Relaxed structures from a DFT study of one HCl molecule in fluorosilicate glass (SiOF) with 7% F (modelled as Si36F8O68)

They can include metastable forms, forms that only their symmetry keeps from distorting, and reference structures, such as a clean host or a free molecule. Many lattices were held, and may come from another functional. Learned potentials proposed many of the starting structures, and made any amorphous part.

A cell of the film with one added HCl (1 Cl, 8 F, 1 H, 68 O and 36 Si atoms), relaxed in r2SCAN+rVV10:
114
Lattice="11.5914 -0.0916 -0.1831 -0.0939 12.4355 0.1593 -0.1826 0.161 11.8605" pbc="T T T"
O 5.025 0.044 -0.038
O 5.365 3.236 -0.032
O 2.044 8.603 0.244
O 10.672 0.774 0.323
F 5.919 7.184 0.26
Si 0.832 7.522 0.261
Si 8.916 4.249 0.385
O 1.437 6.044 0.5
O 8.905 11.14 0.577
Si 10.446 11.603 0.599
Si 2.84 5.311 0.744
Si 7.44 10.528 0.743
O 7.798 3.256 0.993
O 7.541 8.977 1.204
Si 6.242 3.014 1.291
O 2.568 3.81 1.269
O 11.418 7.805 1.28
Si 5.513 0.071 1.511
O 9.503 5.153 1.582
Si 6.586 7.734 1.583
O 6.561 11.365 1.831
O 6.105 1.527 1.861
F 3.63 6.112 1.864
O 11.105 11.196 2.007
O 7.398 6.537 2.287
F 5.758 4.03 2.408
F 0.871 2.27 2.48
O 5.426 8.202 2.604
Si 2.15 3.18 2.689
O 4.172 12.273 2.673
Si 8.797 5.937 2.816
Si 11.233 7.701 2.886
O 3.366 2.272 3.22
O 9.763 7.146 3.239
Si 10.739 10.663 3.479
O 11.275 9.148 3.575
Si 3.685 0.77 3.713
O 1.791 4.359 3.707
O 0.774 6.814 3.686
O 9.145 10.852 3.755
O 8.584 4.978 4.103
O 2.315 0.135 4.237
Si 5.256 7.898 4.174
F 5.262 6.328 4.426
Si 0.955 5.452 4.539
O 11.112 4.751 4.733
O 3.861 8.464 4.718
O -0.106 11.572 4.832
O 6.814 11.733 4.764
O 4.779 0.798 4.901
O 6.508 8.543 4.962
Si 8.359 11.359 5.086
Si 9.614 4.423 5.239
H 5.875 4.552 5.155
O 9.465 2.825 5.354
Si 1.387 11.656 5.416
O 9.218 0.194 5.54
O 2.023 10.176 5.486
Si 5.526 12.013 5.704
Si 3.459 9.55 5.848
O 4.579 10.712 5.834
O 1.795 5.779 5.876
Cl 6.23 3.8 6.136
O 8.318 10.114 6.131
Si 9.607 1.544 6.323
Si 7.43 8.777 6.262
O 8.373 7.501 6.437
O 9.386 5.128 6.681
O 11.125 1.496 6.886
O 1.395 12.295 6.892
O 2.954 3.799 7.245
O 6.039 12.386 7.185
Si 2.175 5.206 7.326
O 3.371 8.83 7.282
O 8.574 1.694 7.54
Si 8.935 6.439 7.509
F 6.491 8.931 7.53
Si 0.718 0.783 7.817
O 4.334 1.61 7.875
F 0.829 4.952 8.143
O 3.047 6.324 8.099
Si 3.169 2.617 8.342
O 10.164 7.117 8.294
O 1.042 7.998 8.281
Si 5.467 0.574 8.354
Si 2.658 7.878 8.364
O 1.795 1.786 8.471
O 7.77 6.119 8.58
Si 8.037 2.023 9.002
Si 11.274 8.042 8.97
O 10.861 9.619 9.011
O -0.033 12.271 9.108
O 6.617 1.294 9.233
O 7.852 3.6 9.175
O 4.725 11.852 9.444
O 3.616 3.299 9.735
Si 7.32 5.032 9.672
O 5.711 5 9.813
O 3.134 8.315 9.838
Si 0.066 10.91 9.956
O 9.093 1.51 10.107
O 1.625 10.477 10.106
F 0.009 2.349 10.422
Si 4.523 4.278 10.639
O -0.104 7.673 10.695
Si 2.637 9.46 10.868
Si 4.969 11.387 10.967
Si 10.268 2.059 11.064
O 8.048 5.335 11.101
O 6.47 10.806 11.183
O 11.038 11.045 11.243
O 3.552 5.403 11.275
O 3.917 10.25 11.406
O 9.934 3.51 11.665

A cell of the film with one added HCl (1 Cl, 8 F, 1 H, 68 O and 36 Si atoms), relaxed in r2SCAN+rVV10:
114
Lattice="11.5914 -0.0916 -0.1831 -0.0939 12.4355 0.1593 -0.1826 0.161 11.8605" pbc="T T T"
O 5.111 0.038 -0.043
Cl 2.148 0.81 0.029
O 10.716 0.736 0.244
O 2.035 8.65 0.244
F 5.901 7.185 0.282
Si 0.838 7.55 0.262
Si 8.922 4.261 0.417
O 1.465 6.077 0.456
O 8.947 11.099 0.548
Si 10.489 11.567 0.566
Si 2.849 5.325 0.743
Si 7.484 10.493 0.73
O 7.772 3.336 1.066
O 7.555 8.949 1.205
Si 6.224 3.016 1.304
O 2.537 3.855 1.314
O 11.434 7.797 1.299
Si 5.588 0.057 1.526
O 9.528 5.187 1.586
Si 6.582 7.722 1.604
F 3.642 6.158 1.836
O 6.624 11.349 1.82
O 6.16 1.519 1.871
O 11.123 11.194 1.995
O 7.393 6.515 2.291
F 5.639 4.012 2.382
F 0.801 2.348 2.555
O 5.442 8.203 2.638
Si 2.13 3.193 2.72
O 4.226 12.255 2.654
Si 8.799 5.942 2.827
Si 11.231 7.696 2.902
O 3.333 2.235 3.19
O 9.75 7.162 3.254
Si 10.749 10.666 3.469
O 11.283 9.149 3.577
Si 3.688 0.744 3.68
O 0.748 6.788 3.713
O 9.153 10.858 3.74
O 1.837 4.359 3.782
O 8.594 4.973 4.106
O 2.342 0.061 4.201
Si 5.261 7.886 4.208
F 5.291 6.329 4.479
Si 0.953 5.438 4.58
O 3.856 8.456 4.737
O 6.804 11.72 4.74
O 11.118 4.697 4.764
O -0.103 11.575 4.829
O 4.783 0.803 4.872
O 6.496 8.569 4.996
Si 8.355 11.365 5.064
Si 9.606 4.424 5.258
O 9.373 2.841 5.426
Si 1.392 11.641 5.413
O 9.191 0.216 5.511
O 2.001 10.151 5.528
Si 5.516 12.01 5.679
O 4.555 10.722 5.823
O 1.754 5.806 5.93
Si 3.452 9.543 5.863
O 8.325 10.138 6.128
Si 9.587 1.531 6.344
Si 7.432 8.808 6.282
O 8.381 7.538 6.462
O 9.359 5.154 6.683
O 11.123 1.491 6.841
O 1.414 12.325 6.871
O 2.982 3.818 7.236
O 6.03 12.39 7.162
O 3.396 8.841 7.309
Si 2.195 5.22 7.356
Si 8.936 6.466 7.522
O 8.614 1.595 7.619
F 6.51 8.981 7.561
Si 0.712 0.795 7.795
O 4.262 1.564 7.81
O 3.094 6.329 8.111
F 0.885 4.947 8.222
Si 5.426 0.577 8.314
Si 3.151 2.614 8.317
O 10.185 7.109 8.3
O 1.074 7.971 8.308
Si 2.692 7.878 8.388
O 1.755 1.828 8.454
O 7.766 6.149 8.592
Si 7.979 2.03 9.013
Si 11.292 8.046 8.969
O 10.889 9.624 8.958
O 7.876 3.625 9.087
O -0.031 12.272 9.084
O 6.516 1.38 9.185
O 4.742 11.848 9.438
O 3.65 3.261 9.709
Si 7.34 5.03 9.664
O 5.733 4.969 9.826
O 3.165 8.313 9.866
Si 0.093 10.906 9.922
F 11.344 2.298 10.021
O 1.654 10.471 10.052
O 8.878 1.512 10.246
Si 4.539 4.234 10.636
O -0.119 7.716 10.708
Si 2.647 9.478 10.866
Si 5.013 11.366 10.949
Si 10.171 2.044 11.05
O 8.081 5.307 11.087
O 6.503 10.772 11.171
O 11.064 10.985 11.217
O 3.57 5.351 11.283
O 3.925 10.277 11.409
O 9.918 3.47 11.741
H 3.241 0.77 11.758
O 5.195 3.325 11.808

A cell of the film with one added HCl (1 Cl, 8 F, 1 H, 68 O and 36 Si atoms), relaxed in r2SCAN+rVV10:
114
Lattice="11.5914 -0.0916 -0.1831 -0.0939 12.4355 0.1593 -0.1826 0.161 11.8605" pbc="T T T"
O 4.97 0.012 0.023
O 10.7 0.739 0.207
F 5.979 7.21 0.24
Si 0.818 7.481 0.244
O 2.064 8.524 0.238
Si 8.91 4.225 0.402
O 1.386 5.989 0.487
O 8.908 11.142 0.612
Si 10.462 11.581 0.566
Si 2.803 5.288 0.761
Si 7.446 10.548 0.847
O 7.782 3.229 0.989
Si 6.213 3.028 1.254
O 2.56 3.773 1.26
O 11.405 7.792 1.257
O 7.524 9 1.304
Si 5.478 0.088 1.564
O 9.487 5.121 1.61
Si 6.577 7.724 1.61
O 6.043 1.562 1.87
F 3.538 6.102 1.907
O 6.556 11.412 1.894
O 11.131 11.242 1.989
F 5.709 4.088 2.313
O 7.393 6.526 2.305
F 0.87 2.2 2.439
O 5.367 8.136 2.589
Si 2.111 3.154 2.676
O 4.152 12.284 2.739
Si 8.789 5.923 2.836
Si 11.218 7.71 2.866
O 9.758 7.138 3.232
O 3.335 2.29 3.261
Si 10.735 10.696 3.449
O 11.236 9.168 3.531
O 1.676 4.34 3.653
O 0.771 6.842 3.678
O 9.141 10.932 3.7
Si 3.671 0.8 3.772
O 8.593 4.974 4.131
Si 5.223 7.848 4.17
O 2.312 0.167 4.32
Si 0.959 5.48 4.529
F 5.21 6.297 4.469
O 3.852 8.47 4.721
O 11.121 4.844 4.833
O -0.112 11.574 4.824
O 6.809 11.763 4.781
O 4.789 0.844 4.939
O 6.512 8.504 4.892
Si 8.357 11.373 5.058
O 9.527 2.825 5.337
Si 9.627 4.434 5.271
Si 1.364 11.652 5.448
O 2.01 10.175 5.497
O 9.214 0.188 5.563
Si 5.519 12.032 5.721
O 1.9 5.778 5.804
Si 3.457 9.561 5.843
O 4.561 10.737 5.806
O 8.341 10.066 6.019
Si 7.425 8.756 6.195
Si 9.585 1.552 6.331
O 8.355 7.481 6.43
O 9.31 5.088 6.722
O 1.33 12.265 6.934
O 11.064 1.472 6.981
O 3.047 3.792 7.184
O 6.013 12.376 7.212
Si 2.277 5.208 7.257
O 3.391 8.86 7.288
F 6.45 8.943 7.432
O 8.475 1.789 7.465
Si 8.926 6.445 7.519
Si 0.703 0.787 7.863
O 4.348 1.603 7.934
O 3.154 6.318 8.039
F 0.929 4.949 8.069
O 10.193 7.118 8.246
Si 3.182 2.637 8.325
O 1.1 7.894 8.265
Si 2.718 7.854 8.346
Si 5.481 0.56 8.397
O 1.794 1.829 8.426
O 7.781 6.166 8.625
Si 11.33 8.007 8.932
O 11.014 9.6 8.937
Si 8.017 2.063 8.967
Cl 8.402 10.998 8.96
O 7.77 3.63 9.16
O 0.039 12.294 9.214
O 6.631 1.286 9.268
O 4.754 11.832 9.499
O 3.586 3.372 9.705
Si 7.303 5.068 9.695
O 5.691 5.077 9.828
O 3.171 8.287 9.83
H 7.551 10.937 9.943
O 9.152 1.597 10.005
Si 0.12 10.882 9.977
O 1.685 10.473 10.162
F 0.06 2.44 10.417
Si 4.51 4.314 10.63
O -0.102 7.653 10.67
Si 2.668 9.406 10.885
Si 10.304 2.085 11.013
Si 4.944 11.37 11.027
O 8.047 5.322 11.123
O 3.553 5.42 11.318
O 6.468 10.822 11.272
O 11.033 10.934 11.253
O 3.954 10.18 11.447
O 9.936 3.494 11.693
O 5.189 3.374 11.762

A cell of the film with one added HCl (1 Cl, 8 F, 1 H, 68 O and 36 Si atoms), relaxed in r2SCAN+rVV10:
114
Lattice="11.5914 -0.0916 -0.1831 -0.0939 12.4355 0.1593 -0.1826 0.161 11.8605" pbc="T T T"
O 10.131 3.268 -0.08
O 4.998 0.026 0.008
O 5.214 3.156 -0.032
O 10.9 0.69 0.133
F 5.961 7.225 0.247
Si 0.811 7.524 0.24
O 2.04 8.586 0.224
Si 8.934 4.247 0.377
O 1.403 6.036 0.454
O 8.922 11.196 0.524
Si 10.492 11.555 0.542
Si 2.815 5.33 0.732
Si 7.467 10.564 0.735
O 7.673 3.361 0.83
Si 6.171 3.031 1.248
O 7.575 9.014 1.207
O 2.548 3.837 1.288
O 11.408 7.789 1.275
Si 5.537 0.083 1.538
O 9.482 5.111 1.619
Si 6.613 7.768 1.581
F 3.579 6.161 1.847
O 6.606 11.398 1.839
O 6.129 1.55 1.856
O 11.087 11.182 1.988
O 7.408 6.557 2.283
F 5.697 4.055 2.357
F 0.916 2.244 2.503
H 10.606 1.652 2.617
O 5.443 8.226 2.593
Cl 9.328 1.515 2.668
Si 2.186 3.189 2.71
O 4.221 12.28 2.734
Si 8.779 5.92 2.837
Si 11.225 7.68 2.881
O 3.41 2.284 3.216
O 9.759 7.124 3.252
Si 10.75 10.647 3.47
O 11.293 9.132 3.562
O 0.75 6.769 3.675
Si 3.733 0.797 3.757
O 1.797 4.331 3.753
O 9.167 10.801 3.811
O 8.554 4.963 4.126
Si 5.269 7.91 4.164
O 2.359 0.195 4.312
F 5.283 6.353 4.435
Si 0.921 5.422 4.548
O 11.085 4.675 4.711
O 3.873 8.492 4.703
O -0.067 11.593 4.779
O 6.853 11.763 4.799
O 4.835 0.841 4.938
O 6.513 8.583 4.947
Si 8.389 11.351 5.129
Si 9.588 4.404 5.257
Si 1.397 11.676 5.428
O 9.383 2.825 5.477
O 2.04 10.2 5.481
O 9.268 0.159 5.615
Si 5.556 12.028 5.73
Si 3.474 9.568 5.839
O 4.59 10.738 5.83
O 1.714 5.784 5.902
O 8.301 10.12 6.187
Si 7.411 8.782 6.266
Si 9.595 1.522 6.401
O 8.36 7.509 6.425
O 9.381 5.146 6.68
O 11.121 1.519 6.94
O 1.343 12.275 6.921
O 2.943 3.791 7.179
O 6.042 12.373 7.23
Si 2.175 5.204 7.323
O 3.375 8.843 7.272
Si 8.923 6.456 7.5
F 6.454 8.901 7.526
O 8.57 1.598 7.632
O 4.329 1.618 7.838
Si 0.71 0.786 7.856
O 3.089 6.318 8.054
F 0.881 4.938 8.214
Si 3.167 2.631 8.299
O 10.157 7.121 8.281
O 1.061 7.947 8.274
Si 2.681 7.866 8.345
Si 5.437 0.579 8.372
O 1.809 1.786 8.479
O 7.743 6.122 8.553
Si 11.284 8.037 8.939
O 10.902 9.622 8.92
Si 7.989 2.013 9.055
O 7.853 3.604 9.139
O -0.022 12.289 9.177
O 6.546 1.332 9.272
O 4.682 11.875 9.474
O 3.626 3.369 9.656
Si 7.371 5.041 9.682
O 3.154 8.292 9.824
O 5.773 5 9.928
Si 0.088 10.874 9.939
O 1.652 10.455 10.074
O 8.972 1.504 10.225
F -0.162 2.484 10.204
Si 4.509 4.283 10.641
O -0.13 7.708 10.679
Si 2.651 9.436 10.854
Si 10.259 2.044 11.027
O 8.227 5.364 11.031
Si 4.952 11.391 10.99
O 6.465 10.833 11.19
O 11.045 10.878 11.236
O 3.54 5.414 11.273
O 3.923 10.226 11.408

A cell of the film with one added HCl (1 Cl, 8 F, 1 H, 68 O and 36 Si atoms), relaxed in r2SCAN+rVV10:
114
Lattice="11.5914 -0.0916 -0.1831 -0.0939 12.4355 0.1593 -0.1826 0.161 11.8605" pbc="T T T"
O 5.027 -0.025 -0.052
O 10.673 0.763 0.189
F 5.951 7.193 0.334
Si 0.896 7.449 0.292
O 2.173 8.456 0.304
Si 8.909 4.258 0.38
O 1.436 5.947 0.551
O 8.965 11.104 0.617
Si 10.491 11.612 0.615
Si 2.889 5.287 0.746
Si 7.489 10.521 0.791
O 7.802 3.298 1.057
O 2.731 3.736 1.171
Si 6.232 3.048 1.256
O 11.463 7.8 1.27
O 7.563 8.983 1.294
Si 5.522 0.071 1.492
O 9.556 5.156 1.552
Si 6.624 7.722 1.663
O 6.069 1.553 1.795
O 6.604 11.403 1.839
F 3.652 6.099 1.874
O 11.122 11.368 2.074
F 0.827 2.336 2.247
F 5.669 4.043 2.349
O 7.458 6.518 2.329
Si 2.13 3.18 2.561
O 5.471 8.161 2.701
O 4.189 12.268 2.662
Si 8.87 5.914 2.818
Si 11.274 7.75 2.878
O 3.24 2.211 3.219
O 9.837 7.121 3.243
O 1.745 4.5 3.394
O 11.24 9.217 3.511
Si 10.722 10.737 3.498
Si 3.646 0.722 3.703
O 0.877 6.964 3.716
O 9.124 10.911 3.753
O 8.686 4.929 4.093
Si 5.276 7.876 4.272
Si 1.062 5.527 4.432
O 2.263 12.391 4.416
F 5.309 6.325 4.577
O 11.205 4.934 4.732
O 3.86 8.456 4.759
O 6.768 11.738 4.756
O 4.743 0.831 4.896
O -0.132 11.57 4.908
O 6.494 8.579 5.071
Si 8.324 11.409 5.077
Si 9.75 4.471 5.242
Cl 1.141 2.487 5.391
O 9.721 2.864 5.401
O 9.148 0.282 5.497
Si 1.367 11.593 5.488
O 1.96 10.093 5.597
H 2.375 2.743 5.659
O 2.048 5.68 5.705
Si 5.482 12.029 5.696
O 4.509 10.749 5.822
Si 3.444 9.537 5.885
O 8.329 10.181 6.143
Si 7.466 8.832 6.327
Si 9.575 1.568 6.361
O 8.436 7.571 6.486
O 9.421 5.165 6.671
O 1.357 12.242 6.965
O 10.943 1.3 7.167
O 3.143 3.781 7.23
Si 2.324 5.182 7.204
O 6.014 12.377 7.176
O 3.451 8.842 7.336
O 8.393 1.867 7.409
Si 8.993 6.471 7.522
F 6.582 8.998 7.632
Si 0.717 0.743 7.913
F 0.928 4.921 7.927
O 4.352 1.568 7.982
O 3.128 6.309 8.024
O 10.229 7.118 8.322
O 1.116 7.964 8.29
Si 5.493 0.509 8.392
O 1.79 1.843 8.425
Si 3.2 2.615 8.379
Si 2.733 7.846 8.372
O 7.826 6.114 8.578
Si 8.011 2.048 8.95
Si 11.36 8.025 8.994
O 10.968 9.607 9.065
O 7.751 3.593 9.238
O 6.667 1.205 9.258
O 0.164 12.255 9.313
O 4.779 11.751 9.455
O 5.689 5.102 9.75
Si 7.304 5.069 9.679
O 3.597 3.356 9.751
O 9.206 1.544 9.904
O 3.215 8.21 9.862
Si 0.186 10.849 10.076
O 1.727 10.367 10.217
F 0.078 2.453 10.418
Si 4.539 4.351 10.607
O -0.004 7.631 10.708
Si 2.749 9.332 10.931
Si 10.297 2.081 10.964
Si 5.031 11.305 10.984
O 8.012 5.355 11.119
O 6.549 10.782 11.213
O 3.588 5.477 11.266
O 4.041 10.12 11.444
O 11.13 10.948 11.358
O 9.875 3.493 11.602
O 5.268 3.45 11.738

A cell of the film with one added HCl (1 Cl, 8 F, 1 H, 68 O and 36 Si atoms), relaxed in r2SCAN+rVV10:
114
Lattice="11.5914 -0.0916 -0.1831 -0.0939 12.4355 0.1593 -0.1826 0.161 11.8605" pbc="T T T"
O 4.97 0.025 -0.008
Si 0.797 7.495 0.247
O 2.007 8.579 0.232
O 10.689 0.746 0.264
F 5.892 7.193 0.255
Si 8.872 4.239 0.405
O 1.407 6.015 0.469
O 8.867 11.155 0.582
Si 10.418 11.584 0.584
Si 2.811 5.29 0.738
Si 7.408 10.528 0.753
O 7.749 3.273 1.048
O 7.518 8.976 1.207
Si 6.19 3.005 1.296
O 2.542 3.794 1.279
O 11.388 7.772 1.273
Si 5.476 0.059 1.534
O 9.479 5.158 1.579
Si 6.558 7.733 1.583
O 6.529 11.358 1.847
O 6.064 1.519 1.879
F 3.583 6.115 1.852
O 11.071 11.202 2.001
O 7.366 6.529 2.278
F 5.643 4.024 2.375
F 0.854 2.228 2.47
O 5.4 8.203 2.603
Si 2.111 3.164 2.694
O 4.146 12.259 2.714
Si 8.762 5.931 2.816
Si 11.197 7.688 2.879
O 3.329 2.266 3.248
O 9.724 7.144 3.241
Si 10.707 10.657 3.47
O 11.246 9.142 3.553
Si 3.655 0.768 3.74
O 1.72 4.334 3.707
O 0.73 6.799 3.689
O 9.113 10.841 3.751
O 8.558 4.962 4.092
Si 5.227 7.893 4.174
O 2.306 0.131 4.303
F 5.241 6.339 4.447
Si 0.913 5.442 4.547
O 3.829 8.479 4.699
O 11.074 4.754 4.78
O -0.135 11.569 4.821
O 6.776 11.72 4.771
O 4.78 0.834 4.916
O 6.467 8.571 4.962
Si 8.327 11.35 5.081
Si 9.566 4.414 5.247
O 9.419 2.816 5.374
Si 1.344 11.635 5.44
O 9.18 0.192 5.524
O 1.968 10.15 5.494
H 5.445 2.694 5.569
Si 5.494 12.005 5.714
Si 3.416 9.542 5.84
O 4.505 10.739 5.825
O 1.779 5.769 5.867
Cl 6.124 3.643 6.119
O 8.293 10.113 6.134
Si 9.568 1.528 6.331
Si 7.389 8.784 6.263
O 8.322 7.503 6.445
O 9.288 5.112 6.683
O 11.088 1.473 6.882
O 1.334 12.249 6.926
O 2.902 3.773 7.242
O 5.999 12.373 7.198
Si 2.147 5.194 7.319
O 3.348 8.816 7.273
Si 8.883 6.437 7.511
F 6.451 8.954 7.53
O 8.554 1.636 7.566
Si 0.662 0.759 7.837
O 4.247 1.563 7.843
F 0.798 4.955 8.133
O 3.027 6.306 8.093
Si 3.11 2.591 8.339
O 10.137 7.092 8.274
O 1.018 7.974 8.272
Si 5.408 0.572 8.354
Si 2.635 7.861 8.354
O 1.736 1.767 8.487
O 7.724 6.131 8.595
Si 7.976 2.024 8.997
Si 11.245 8.018 8.954
O 10.831 9.595 8.986
O 7.855 3.611 9.143
O -0.094 12.259 9.137
O 6.53 1.344 9.219
O 4.686 11.855 9.463
O 3.585 3.264 9.726
Si 7.29 5.02 9.671
O 5.681 4.964 9.798
O 3.107 8.302 9.829
Si 0.023 10.879 9.955
O 1.587 10.459 10.098
O 8.974 1.494 10.15
F -0.123 2.386 10.323
Si 4.498 4.239 10.629
O -0.142 7.655 10.682
Si 2.601 9.442 10.86
Si 10.196 2.046 11.043
Si 4.925 11.381 10.983
O 8.003 5.309 11.108
O 6.43 10.809 11.197
O 10.989 10.975 11.246
O 3.535 5.363 11.278
O 3.876 10.235 11.404
O 9.877 3.478 11.697
O 5.169 3.344 11.801

A cell of the film with one added HCl (1 Cl, 8 F, 1 H, 68 O and 36 Si atoms), relaxed in r2SCAN+rVV10:
114
Lattice="11.8931 -0.1358 -0.2051 -0.1372 11.8298 0.1637 -0.206 0.1629 12.0272" pbc="T T T"
F 10.096 0.424 0.029
O 5.889 3.294 0.053
O 11.094 3.768 0.203
F 3.306 -0.014 0.601
Si 0.651 3.243 0.668
O 0.496 1.641 0.814
O 7.195 7.979 0.844
O 6.113 5.6 1.304
O 2.321 7.032 1.329
Si 5.584 4.074 1.431
O 3.994 4.036 1.773
O 1.305 3.905 1.969
Si 6.588 6.994 1.963
Si 3.33 11.454 2.296
O 4.235 10.123 2.407
O 6.406 3.339 2.612
O 5.286 7.7 2.598
F 9.858 2.15 2.828
Si 2.697 4.098 2.757
O 4.17 0.887 2.857
Si 2.078 6.973 2.922
O 1.878 11.173 2.908
O 11.6 0.316 3.057
O 7.713 6.739 3.102
O 0.507 7.158 3.247
Si 4.381 8.8 3.335
O 11.689 9.549 3.327
O 2.63 5.55 3.468
O 2.923 8.166 3.631
O 2.752 2.904 3.847
Si 0.556 11.072 3.818
Si 10.546 1.199 3.885
O 10.022 7.635 4.032
Si 11.569 8.068 3.956
Si 3.83 1.75 4.198
Si 6.532 3.022 4.178
O 7.619 1.882 4.446
Si 8.475 7.372 4.386
O 9.491 0.193 4.606
O 5.082 9.198 4.736
O 5.133 2.491 4.763
O 7.733 8.747 4.786
O 6.817 11.168 4.867
O 11.258 2.112 4.989
O 6.96 4.35 4.975
Si 7.992 0.494 5.143
O 3.301 0.739 5.314
Si 6.513 9.65 5.308
O 0.928 11.22 5.39
O 0.396 8.244 5.602
F 9.456 4.042 5.696
O 8.383 6.386 5.671
Si 8.114 4.833 5.984
Si 2.036 0.264 6.193
O 0.637 4.103 6.518
Si 0.08 2.585 6.592
O 7.925 0.614 6.748
O 1.309 1.563 6.791
F 6.429 9.552 6.885
Si 0.239 8.094 7.19
O 10.74 8.689 7.403
O 7.711 4.482 7.495
O 2.707 5.482 7.498
O 0.233 6.521 7.516
O 2.456 11.179 7.537
O 10.973 2.296 7.641
Si 1.106 5.172 7.62
F 11.288 11.179 7.769
O 1.46 8.778 8.003
Si 8.222 0.021 8.212
O 5.186 4.716 8.182
O 8.878 10.43 8.237
Si 10.408 9.959 8.329
Si 3.879 5.549 8.625
Si 2.295 10.03 8.626
Si 6.693 4.561 8.744
F 9.381 6.745 8.696
O 4.34 7.065 8.88
O 9.119 1.08 9.027
Si 10.406 2.049 9.115
O 0.855 4.538 9.095
O 3.764 9.559 9.074
O 6.733 11.638 9.23
Cl 3.59 1.766 9.512
O 7.125 5.856 9.632
O 6.793 3.243 9.67
O 9.964 3.453 9.788
Si 4.256 8.285 9.928
O 10.871 9.699 9.851
O 1.511 10.553 9.947
O 3.28 4.959 10.02
Si 8.52 6.591 10.013
O 11.455 1.302 10.113
Si 1.718 4.827 10.431
H 3.27 0.973 10.47
O 8.252 8.062 10.599
O 5.687 8.54 10.587
Si 6.449 11.611 10.822
Si 0.328 10.063 10.933
O 9.352 5.685 11.054
O 1.219 6.226 11.082
O 3.202 7.971 11.114
F 4.918 11.277 11.064
Si 6.908 2.813 11.236
Si 9.631 4.1 11.24
O 6.885 1.201 11.346
Si 7.048 8.792 11.4
O 1.468 3.64 11.467
O 7.291 10.394 11.496
Si 11.411 0.69 11.617
O 0.728 8.712 11.706
O 8.307 3.382 11.835
Si 1.82 7.531 11.814
O 0.042 11.197 12.042

A cell of the film with one added HCl (1 Cl, 8 F, 1 H, 68 O and 36 Si atoms), relaxed in r2SCAN+rVV10:
114
Lattice="11.8931 -0.1358 -0.2051 -0.1372 11.8298 0.1637 -0.206 0.1629 12.0272" pbc="T T T"
F 10.066 0.458 -0.072
O 5.886 3.297 0.04
O 11.099 3.781 0.19
Si 0.642 3.229 0.667
O 0.458 1.63 0.812
O 7.136 7.953 0.796
F 3.17 11.788 0.807
H 8.313 10.603 1.081
O 6.106 5.588 1.319
O 2.339 7.04 1.319
Si 5.574 4.063 1.427
O 3.984 4.025 1.759
O 1.298 3.887 1.969
Si 6.58 6.99 1.96
Cl 8.668 10.446 2.313
Si 3.354 11.449 2.334
O 4.267 10.123 2.45
O 6.393 3.313 2.597
O 5.289 7.691 2.618
F 9.847 2.096 2.824
Si 2.692 4.09 2.751
O 4.197 0.889 2.882
Si 2.087 6.975 2.912
O 1.917 11.172 2.981
O 11.632 0.309 3.103
O 7.725 6.757 3.082
O 0.51 7.16 3.208
Si 4.396 8.792 3.366
O 2.628 5.546 3.453
O 2.93 8.161 3.636
O -0.159 9.684 3.586
O 2.754 2.903 3.848
Si 10.559 1.191 3.904
Si 11.58 8.049 3.947
Si 0.588 11.072 3.878
O 10.027 7.645 4.006
Si 3.838 1.758 4.212
Si 6.537 2.99 4.16
O 7.596 1.818 4.392
Si 8.493 7.352 4.381
O 9.532 0.213 4.703
O 5.134 2.511 4.778
O 5.093 9.169 4.774
O 7.001 4.309 4.95
O 7.732 8.679 4.883
O 11.283 2.153 4.959
O 6.853 11.118 4.972
Si 8.005 0.485 5.171
O 3.309 0.757 5.337
Si 6.52 9.6 5.379
O 0.946 11.227 5.459
O 8.455 6.322 5.634
O 0.402 8.147 5.594
F 9.47 3.956 5.714
Si 8.146 4.785 5.968
Si 2.043 0.318 6.23
O 0.575 4.168 6.52
Si 0.067 2.632 6.575
O 7.921 0.7 6.768
O 1.325 1.644 6.783
F 6.396 9.487 6.954
Si 0.241 8.114 7.184
O 10.739 8.727 7.356
O 7.722 4.47 7.483
O 2.692 5.459 7.493
O 10.96 2.298 7.619
Si 1.087 5.193 7.645
O 0.25 6.567 7.623
O 2.462 11.303 7.629
F 11.303 11.208 7.788
O 1.458 8.863 7.934
O 5.197 4.732 8.147
Si 8.235 0.057 8.205
O 8.882 10.464 8.196
Si 10.409 9.981 8.305
Si 3.869 5.517 8.612
Si 2.283 10.076 8.63
Si 6.697 4.563 8.723
F 9.377 6.779 8.674
O 4.281 7.042 8.89
O 3.75 9.562 9.037
O 9.136 1.085 9.05
Si 10.424 2.057 9.104
O 0.852 4.513 9.103
O 6.739 11.654 9.208
O 7.134 5.856 9.614
O 6.768 3.244 9.657
O 9.979 3.462 9.776
O 10.851 9.683 9.828
Si 4.221 8.291 9.899
O 3.294 4.862 9.991
Si 8.522 6.606 9.992
O 1.495 10.525 9.969
O 11.493 1.314 10.086
Si 1.733 4.792 10.431
O 5.666 8.549 10.522
O 8.234 8.075 10.579
Si 6.408 11.639 10.785
Si 0.297 10.039 10.932
O 9.364 5.701 11.027
F 4.864 11.366 10.962
O 1.27 6.205 11.07
O 3.186 8.013 11.109
Si 6.91 2.824 11.225
Si 9.64 4.116 11.222
O 6.888 1.208 11.333
Si 7.004 8.776 11.364
O 1.472 3.611 11.471
O 7.219 10.397 11.484
Si 11.405 0.689 11.584
O 0.686 8.678 11.698
O 8.308 3.403 11.81
Si 1.818 7.532 11.808
O -0.008 11.178 12.033
